Relaxed structures from a DFT study of interstitial Al in SiC (P63mc); 4H polytype

They can include metastable forms, forms that only their symmetry keeps from distorting, and reference structures, such as a clean host or a free molecule. Many lattices were held, and may come from another functional.

A supercell with the defect (1 Al, 36 C and 36 Si atoms, charge +3), relaxed in r2SCAN:
73
Lattice="9.228 0 0 4.614 7.9917 0 0 0 10.0714" pbc="T T T"
Al 1.538 0.888 1.256
C 6.152 0.006 1.882
C 1.538 2.665 1.889
C 4.637 2.677 1.887
C 7.666 2.677 1.887
C 3.082 5.324 1.882
C 6.152 5.3 1.887
C 9.222 5.324 1.882
C 4.613 7.991 1.889
C 7.691 7.991 1.889
Si 6.152 1.776 2.538
Si 4.615 4.439 2.538
Si 7.689 4.439 2.538
Si 10.766 4.472 2.534
Si 9.256 7.087 2.534
Si 12.276 7.087 2.534
Si 3.203 1.849 2.642
Si 9.101 1.849 2.642
Si 6.152 6.957 2.642
C 6.152 1.777 4.419
C 4.615 4.439 4.419
C 7.689 4.439 4.419
C 10.766 4.436 4.408
C 9.225 7.105 4.408
C 12.307 7.105 4.408
C 3.085 1.781 4.464
C 9.219 1.781 4.464
C 6.152 7.093 4.464
Si 6.152 0.002 5.035
Si 3.078 5.326 5.035
Si 9.226 5.326 5.035
Si 4.635 2.676 5.067
Si 7.669 2.676 5.067
Si 10.766 2.678 5.059
Si 6.152 5.303 5.067
Si 7.703 7.984 5.059
Si 13.829 7.984 5.059
C 4.622 2.668 6.936
C 7.682 2.668 6.936
C 10.766 2.668 6.941
C 6.152 5.318 6.936
C 9.231 5.329 6.913
C 12.3 5.329 6.913
C 7.694 7.989 6.941
C 10.766 7.987 6.913
C 13.838 7.989 6.941
Si 1.538 0.888 7.51
Si 4.631 0.893 7.53
Si 7.673 0.893 7.53
Si 3.089 3.563 7.53
Si 9.214 3.563 7.53
Si 4.61 6.198 7.53
Si 7.693 6.198 7.53
Si 10.766 6.215 7.542
Si 6.152 3.551 7.568
C 1.538 0.888 9.442
C 4.644 0.9 9.428
C 7.659 0.9 9.428
C 3.102 3.571 9.428
C 9.201 3.571 9.428
C 4.61 6.183 9.428
C 7.694 6.182 9.428
C 10.766 6.215 9.443
C 6.152 3.551 9.461
Si 10.766 2.81 9.945
Si 7.817 7.918 9.945
Si 13.715 7.918 9.945
Si 4.622 2.668 10.069
Si 7.682 2.668 10.069
Si 6.152 5.318 10.069
Si 9.235 5.331 10.066
Si 12.297 5.331 10.066
Si 10.766 7.983 10.066

A supercell with the defect (1 Al, 128 C and 128 Si atoms, charge +3), relaxed in r2SCAN:
257
Lattice="12.304 0 0 6.152 10.6556 0 0 0 20.1428" pbc="T T T"
Al 1.538 0.888 1.254
C -0.001 -0.001 1.885
C 6.15 0.005 1.883
C 9.23 0.005 1.883
C 4.646 2.682 1.884
C 7.689 2.667 1.884
C 10.732 2.684 1.883
C 13.841 2.667 1.886
C 3.079 5.324 1.883
C 6.154 5.325 1.884
C 9.224 5.325 1.884
C 12.3 5.325 1.883
C 4.62 7.99 1.883
C 7.69 7.952 1.883
C 10.761 7.989 1.883
C 13.842 7.992 1.884
C 9.23 10.654 1.886
Si 6.177 1.778 2.533
Si 9.203 1.779 2.533
Si 7.69 4.44 2.53
Si 4.628 4.461 2.533
Si 10.752 4.462 2.534
Si 13.843 4.485 2.536
Si 6.142 7.081 2.533
Si 9.24 7.081 2.534
Si 12.31 7.108 2.528
Si 15.377 7.108 2.528
Si 10.805 9.746 2.536
Si 16.882 9.747 2.536
Si 13.843 9.763 2.528
Si 3.209 1.854 2.639
Si 12.17 1.856 2.639
Si 7.692 9.611 2.639
C 6.155 1.779 4.418
C 9.229 1.779 4.418
C 4.618 4.442 4.418
C 7.692 4.441 4.416
C 10.766 4.443 4.418
C 13.844 4.439 4.411
C 6.155 7.103 4.418
C 9.23 7.103 4.418
C 12.306 7.106 4.413
C 15.382 7.106 4.413
C 10.766 9.771 4.411
C 13.844 9.77 4.413
C 16.923 9.771 4.411
C 3.087 1.783 4.459
C 12.296 1.784 4.459
C 7.692 9.757 4.459
Si 13.844 7.993 5.049
Si 6.159 0.003 5.052
Si 9.223 0.003 5.052
Si 4.64 2.679 5.079
Si 7.691 2.669 5.055
Si 10.741 2.68 5.079
Si 13.843 2.682 5.074
Si 3.082 5.333 5.052
Si 6.157 5.326 5.055
Si 9.225 5.326 5.055
Si 12.3 5.333 5.052
Si 4.614 7.987 5.052
Si 7.691 7.963 5.079
Si 10.768 7.986 5.052
Si 9.243 10.648 5.074
Si 18.443 10.648 5.074
C -0.001 0 6.936
C 3.078 -0.001 6.937
C 6.152 0 6.927
C 9.229 0 6.927
C 1.538 2.666 6.937
C 4.618 2.666 6.942
C 7.69 2.665 6.931
C 10.762 2.667 6.942
C 3.076 5.328 6.927
C 6.153 5.327 6.931
C 9.228 5.328 6.931
C 12.305 5.328 6.927
C 4.614 7.993 6.927
C 7.69 7.987 6.942
C 10.766 7.992 6.927
C 13.842 7.992 6.925
Si 1.537 0.887 7.572
Si 4.618 0.887 7.572
Si 7.689 0.888 7.565
Si 10.761 0.887 7.572
Si 3.078 3.556 7.572
Si 6.156 3.554 7.574
Si 9.223 3.554 7.574
Si 12.301 3.556 7.572
Si 4.614 6.215 7.565
Si 7.689 6.21 7.574
Si 10.765 6.215 7.565
Si 13.841 6.217 7.564
Si 6.149 8.875 7.572
Si 9.23 8.875 7.572
Si 12.305 8.878 7.564
Si 15.378 8.878 7.564
C 13.84 6.214 9.449
C 12.302 8.878 9.449
C 15.378 8.878 9.449
C 1.536 0.886 9.454
C 4.612 0.886 9.454
C 7.688 0.886 9.451
C 10.764 0.886 9.454
C 3.074 3.551 9.454
C 6.151 3.551 9.456
C 9.225 3.551 9.456
C 12.302 3.551 9.454
C 4.612 6.214 9.451
C 7.688 6.213 9.456
C 10.764 6.214 9.451
C 6.15 8.878 9.454
C 9.226 8.878 9.454
Si 1.537 2.664 10.077
Si 4.614 2.663 10.078
Si 7.689 2.662 10.078
Si 10.764 2.663 10.078
Si 6.15 5.327 10.078
Si 9.227 5.327 10.078
Si 12.303 5.328 10.075
Si 15.379 5.328 10.075
Si 7.689 7.99 10.078
Si 10.766 7.99 10.075
Si 13.841 7.991 10.073
Si 16.916 7.991 10.075
Si 6.15 10.654 10.077
Si 9.228 10.654 10.077
Si 12.304 10.654 10.075
Si 15.378 10.654 10.075
C 0 0 11.962
C 3.076 0 11.962
C 6.152 -0.001 11.96
C 9.228 0 11.96
C 1.538 2.664 11.962
C 4.614 2.664 11.962
C 7.69 2.663 11.961
C 10.766 2.664 11.962
C 3.075 5.328 11.96
C 6.152 5.328 11.961
C 9.228 5.328 11.961
C 12.304 5.328 11.96
C 4.614 7.992 11.96
C 7.69 7.991 11.962
C 10.766 7.992 11.96
C 13.842 7.992 11.957
Si 3.077 1.777 12.584
Si 6.154 1.776 12.584
Si 9.228 1.776 12.584
Si 12.304 1.777 12.584
Si 4.615 4.441 12.584
Si 7.691 4.44 12.586
Si 10.766 4.441 12.584
Si 13.843 4.441 12.584
Si 6.152 7.104 12.584
Si 9.229 7.104 12.584
Si 12.306 7.105 12.582
Si 15.38 7.105 12.582
Si 7.691 9.768 12.584
Si 10.767 9.768 12.584
Si 13.843 9.767 12.582
Si 16.918 9.768 12.584
C 3.078 1.778 14.484
C 6.155 1.777 14.48
C 9.229 1.777 14.48
C 12.306 1.778 14.484
C 4.616 4.443 14.48
C 7.692 4.441 14.482
C 10.768 4.443 14.48
C 13.844 4.442 14.482
C 6.153 7.105 14.48
C 9.231 7.105 14.48
C 12.308 7.106 14.477
C 15.38 7.106 14.477
C 7.692 9.769 14.484
C 10.769 9.769 14.482
C 13.844 9.768 14.477
C 16.919 9.769 14.482
Si -0.001 0 15.086
Si 3.079 0 15.086
Si 6.157 0 15.089
Si 9.225 0 15.089
Si 1.539 2.667 15.086
Si 4.619 2.667 15.087
Si 7.691 2.665 15.095
Si 10.763 2.667 15.086
Si 3.078 5.332 15.089
Si 6.153 5.328 15.094
Si 9.228 5.328 15.094
Si 12.304 5.332 15.089
Si 4.612 7.99 15.089
Si 7.691 7.987 15.086
Si 10.77 7.99 15.089
Si 13.843 7.993 15.093
C 4.619 2.667 16.984
C 7.69 2.664 16.991
C 10.761 2.667 16.984
C 13.842 2.669 16.999
C 6.152 5.328 16.991
C 9.228 5.328 16.991
C 12.304 5.334 16.984
C 15.38 5.334 16.984
C 7.69 7.985 16.984
C 10.771 7.989 16.984
C 13.842 7.992 16.989
C 16.913 7.989 16.984
C 9.232 10.653 16.999
C 12.309 10.653 16.984
C 15.375 10.653 16.984
C 18.453 10.654 16.999
Si 1.538 0.888 17.561
Si 4.633 0.893 17.584
Si 7.689 0.889 17.608
Si 10.746 0.894 17.584
Si 3.09 3.565 17.584
Si 6.156 3.554 17.611
Si 9.221 3.554 17.611
Si 12.288 3.565 17.584
Si 4.615 6.214 17.608
Si 7.689 6.208 17.611
Si 10.764 6.214 17.608
Si 13.841 6.219 17.609
Si 6.148 8.859 17.584
Si 9.231 8.858 17.584
Si 12.306 8.877 17.609
Si 15.377 8.878 17.609
C 1.536 0.886 19.509
C 4.648 0.898 19.494
C 7.688 0.89 19.512
C 10.728 0.899 19.494
C 3.102 3.576 19.494
C 6.152 3.551 19.515
C 9.223 3.552 19.515
C 12.272 3.577 19.494
C 4.615 6.212 19.512
C 7.688 6.21 19.514
C 10.76 6.212 19.512
C 13.84 6.215 19.513
C 6.143 8.84 19.494
C 9.234 8.839 19.494
C 12.303 8.877 19.513
C 15.378 8.878 19.514
Si 13.84 2.819 20.009
Si 9.36 10.576 20.009
Si 18.322 10.578 20.009
Si 4.629 2.672 20.132
Si 7.688 2.664 20.138
Si 10.748 2.673 20.132
Si 6.152 5.326 20.138
Si 9.226 5.326 20.137
Si 12.296 5.354 20.135
Si 15.386 5.353 20.135
Si 7.689 7.97 20.131
Si 10.785 7.971 20.135
Si 13.842 7.991 20.136
Si 16.899 7.972 20.135
Si 12.329 10.648 20.135
Si 15.353 10.649 20.135

A supercell with the defect (1 Al, 36 C and 36 Si atoms, charge +3), relaxed in HSE06 with r2SCAN's correction to the forces for the k-mesh:
73
Lattice="9.2062 0 0 4.6031 7.9728 0 0 0 10.0483" pbc="T T T"
Al 1.534 0.886 1.251
C 6.137 0.006 1.876
C 1.534 2.658 1.883
C 4.627 2.671 1.88
C 7.648 2.67 1.88
C 3.075 5.311 1.876
C 6.137 5.287 1.88
C 9.2 5.311 1.876
C 4.601 7.971 1.883
C 7.673 7.971 1.883
Si 6.14 1.774 2.53
Si 4.606 4.431 2.53
Si 7.674 4.431 2.53
Si 10.743 4.463 2.526
Si 9.237 7.073 2.526
Si 12.25 7.072 2.526
Si 3.197 1.846 2.634
Si 9.083 1.846 2.634
Si 6.14 6.943 2.634
C 6.144 1.779 4.406
C 4.61 4.435 4.406
C 7.677 4.435 4.406
C 10.747 4.432 4.396
C 9.209 7.095 4.395
C 12.284 7.095 4.395
C 3.083 1.783 4.453
C 9.204 1.782 4.453
C 6.144 7.083 4.453
Si 6.14 0.005 5.021
Si 10.743 2.676 5.047
Si 3.073 5.318 5.021
Si 9.208 5.318 5.021
Si 7.688 7.969 5.047
Si 13.799 7.969 5.047
Si 4.627 2.673 5.053
Si 7.654 2.673 5.053
Si 6.14 5.294 5.053
C 4.612 2.662 6.919
C 7.665 2.662 6.919
C 10.741 2.662 6.925
C 6.138 5.306 6.919
C 9.211 5.317 6.895
C 12.272 5.317 6.894
C 7.677 7.97 6.925
C 10.741 7.968 6.894
C 13.806 7.97 6.925
Si 1.532 0.883 7.492
Si 4.618 0.889 7.511
Si 7.653 0.889 7.511
Si 6.135 3.541 7.549
Si 3.08 3.553 7.511
Si 9.191 3.553 7.511
Si 4.597 6.181 7.511
Si 7.673 6.181 7.511
Si 10.738 6.199 7.522
C 1.528 0.881 9.418
C 4.628 0.894 9.404
C 7.634 0.894 9.404
C 6.131 3.538 9.437
C 3.09 3.558 9.404
C 9.173 3.558 9.404
C 4.593 6.162 9.404
C 7.669 6.162 9.404
C 10.734 6.196 9.419
Si 10.737 2.801 9.919
Si 7.795 7.897 9.919
Si 13.679 7.897 9.919
Si 4.608 2.66 10.044
Si 7.66 2.66 10.044
Si 6.134 5.303 10.044
Si 9.21 5.317 10.041
Si 12.265 5.317 10.041
Si 10.737 7.962 10.041

A supercell with the defect (1 Al, 36 C and 36 Si atoms, charge +3), relaxed in PBEsol with r2SCAN's correction to the forces for the k-mesh:
73
Lattice="9.2371 0 0 4.6185 7.9995 0 0 0 10.0796" pbc="T T T"
Al 1.539 0.889 1.255
C 6.158 0.006 1.881
C 4.643 2.68 1.884
C 7.673 2.68 1.884
C 10.776 2.67 1.889
C 3.085 5.329 1.881
C 6.158 5.303 1.884
C 9.231 5.329 1.882
C 7.701 7.997 1.889
C 13.852 7.997 1.89
Si 6.161 1.78 2.538
Si 4.621 4.446 2.538
Si 7.7 4.446 2.538
Si 10.779 4.478 2.533
Si 9.268 7.096 2.533
Si 12.291 7.096 2.533
Si 3.209 1.853 2.644
Si 9.112 1.853 2.644
Si 6.16 6.965 2.644
C 6.165 1.785 4.42
C 4.626 4.45 4.42
C 7.703 4.45 4.42
C 10.783 4.447 4.41
C 9.24 7.119 4.41
C 12.326 7.119 4.41
C 3.094 1.789 4.47
C 9.235 1.789 4.47
C 6.165 7.107 4.47
Si 6.161 0.005 5.036
Si 3.084 5.336 5.036
Si 9.239 5.336 5.036
Si 4.643 2.683 5.069
Si 7.679 2.683 5.069
Si 10.78 2.686 5.063
Si 6.161 5.312 5.069
Si 7.714 7.996 5.063
Si 13.845 7.995 5.063
C 4.627 2.671 6.941
C 7.69 2.671 6.941
C 10.777 2.672 6.947
C 6.159 5.323 6.941
C 9.242 5.335 6.916
C 12.313 5.335 6.916
C 7.703 7.996 6.947
C 10.777 7.994 6.916
C 13.852 7.996 6.947
Si 1.538 0.886 7.515
Si 4.634 0.892 7.534
Si 7.678 0.892 7.534
Si 3.091 3.565 7.534
Si 9.221 3.565 7.534
Si 4.613 6.201 7.534
Si 7.7 6.201 7.534
Si 10.775 6.219 7.546
Si 6.156 3.553 7.573
C 1.533 0.883 9.444
C 4.644 0.899 9.432
C 7.658 0.899 9.433
C 3.101 3.571 9.433
C 9.201 3.571 9.432
C 4.609 6.18 9.432
C 7.694 6.18 9.433
C 10.77 6.217 9.447
C 6.151 3.55 9.466
Si 10.773 2.812 9.949
Si 7.822 7.923 9.949
Si 13.724 7.923 9.949
Si 4.623 2.669 10.075
Si 7.685 2.669 10.075
Si 6.154 5.321 10.075
Si 9.241 5.335 10.073
Si 12.305 5.335 10.073
Si 10.773 7.989 10.073
